Relaxed point defects in CaBe2N2 (P4/mbm)

Each is one defect in a periodic cell, named by the atoms that it adds and removes. Nearby atoms may have rearranged, and its site needn't be the most stable one. Unless it was free, the lattice is the bulk crystal's, which may come from another functional.

One N vacancy (Be64Ca32N63), relaxed in r2SCAN:
159
Lattice="11.0483 0 0 0 11.0483 0 11.0483 11.0483 13.9191" pbc="T T T"
Be 3.466 0.677 0
Be 8.99 0.703 0
N 1.831 0.954 0
N 7.363 0.952 0
N 4.596 1.791 0
N 10.137 1.85 0
Be 0.685 2.014 0
Be 6.223 2.062 0
Be 4.797 3.43 0
Be 10.3 3.447 0
N 6.432 3.712 0
N 3.592 4.49 0
N 9.24 4.593 0
Be 1.991 4.753 0
Be 7.572 4.825 0
Be 3.394 6.156 0
Be 8.963 6.228 0
N 1.728 6.354 0
N 7.329 6.453 0
N 4.536 7.298 0
N 10.078 7.358 0
Be 0.667 7.559 0
Be 6.197 7.569 0
Be 4.807 8.959 0
Be 10.349 8.985 0
N 0.95 9.194 0
N 6.451 9.213 0
N 3.691 10.091 0
N 9.239 10.125 0
Be 2.062 10.334 0
Be 7.589 10.352 0
Ca 2.84 2.695 1.841
Ca 8.26 2.755 1.79
Ca 5.525 5.524 1.781
Ca 10.981 5.602 1.841
Ca 2.762 8.287 1.781
Ca 8.272 8.292 1.761
Ca 5.53 11.034 1.761
Ca 11.042 11.023 1.79
Be 10.351 3.46 3.524
N 6.467 3.696 3.549
N 11.987 3.701 3.493
N 3.703 4.587 3.54
Be 13.115 4.829 3.512
N 12.873 6.465 3.54
N 4.587 7.349 3.548
Be 10.348 8.982 3.547
N 6.463 9.225 3.549
N 11.982 9.229 3.549
N 9.224 10.111 3.544
Be 7.59 10.353 3.542
Be 8.983 11.745 3.544
N 7.349 11.987 3.544
N 10.112 12.874 3.534
Be 6.219 13.11 3.547
Be 11.746 13.113 3.524
Be 4.837 3.464 3.565
N 9.225 4.593 3.55
Be 7.59 4.829 3.552
Be 3.46 6.222 3.55
Be 8.971 6.229 3.573
N 7.344 6.461 3.56
N 10.113 7.346 3.552
Be 6.22 7.592 3.55
Be 11.75 7.599 3.565
Be 4.83 8.983 3.55
N 3.699 10.106 3.56
Be 13.115 10.352 3.552
Be 3.467 11.733 3.573
N 12.88 11.987 3.55
N 4.584 12.875 3.552
Ca 8.284 8.298 5.249
Ca 5.536 11.046 5.249
Ca 11.05 11.053 5.246
Ca 8.291 13.812 5.246
Ca 5.53 5.534 5.251
Ca 11.053 5.523 5.255
Ca 13.82 8.292 5.251
Ca 13.809 13.815 5.255
Be 7.595 6.224 6.96
Be 13.118 6.224 6.96
N 9.227 6.463 6.96
N 14.75 6.464 6.96
N 6.464 7.354 6.96
N 11.987 7.352 6.96
Be 10.354 7.595 6.96
Be 15.881 7.594 6.96
Be 6.223 8.985 6.96
Be 11.747 8.985 6.96
N 10.115 9.226 6.96
N 15.64 9.226 6.96
N 7.354 10.116 6.96
N 12.878 10.114 6.96
Be 8.987 10.357 6.96
Be 14.511 10.357 6.96
Be 7.595 11.749 6.96
Be 13.117 11.746 6.96
N 9.227 11.989 6.96
N 14.749 11.989 6.96
N 6.464 12.877 6.96
N 11.989 12.878 6.96
Be 10.356 13.118 6.96
Be 15.881 13.116 6.96
Be 6.223 14.509 6.96
Be 11.746 14.508 6.96
N 15.638 14.749 6.96
N 10.116 14.751 6.96
N 7.352 15.64 6.96
N 12.876 15.638 6.96
Be 8.984 15.879 6.96
Be 14.511 15.88 6.96
Ca 8.284 8.298 8.67
Ca 13.82 8.292 8.668
Ca 16.584 11.046 8.67
Ca 11.05 11.053 8.673
Ca 8.291 13.812 8.673
Ca 13.809 13.815 8.664
Ca 11.053 16.571 8.664
Ca 16.579 16.582 8.668
Be 14.515 11.733 10.347
Be 8.971 17.277 10.347
Be 10.348 8.982 10.372
Be 15.878 8.983 10.369
N 11.982 9.229 10.37
N 17.511 9.225 10.37
N 9.224 10.111 10.375
N 14.747 10.106 10.359
Be 13.115 10.352 10.367
Be 18.639 10.353 10.377
Be 8.983 11.745 10.376
N 12.88 11.987 10.369
N 18.397 11.987 10.375
N 10.112 12.874 10.385
N 15.632 12.875 10.367
Be 11.746 13.113 10.395
Be 17.268 13.11 10.372
Be 10.351 14.508 10.395
Be 15.885 14.512 10.354
N 11.987 14.749 10.427
N 17.515 14.745 10.37
N 9.225 15.642 10.369
N 14.751 15.635 10.379
Be 13.115 15.877 10.407
Be 18.638 15.877 10.367
Be 14.508 17.27 10.369
N 12.873 17.513 10.379
N 18.392 17.51 10.359
N 10.113 18.394 10.367
N 15.636 18.398 10.371
Be 11.75 18.648 10.354
Be 17.269 18.641 10.369
Ca 11.042 11.023 12.129
Ca 13.889 13.743 12.078
Ca 19.309 13.804 12.129
Ca 16.573 16.572 12.138
Ca 10.981 16.651 12.078
Ca 13.81 19.335 12.138
Ca 16.578 11.034 12.159
Ca 19.32 19.34 12.159
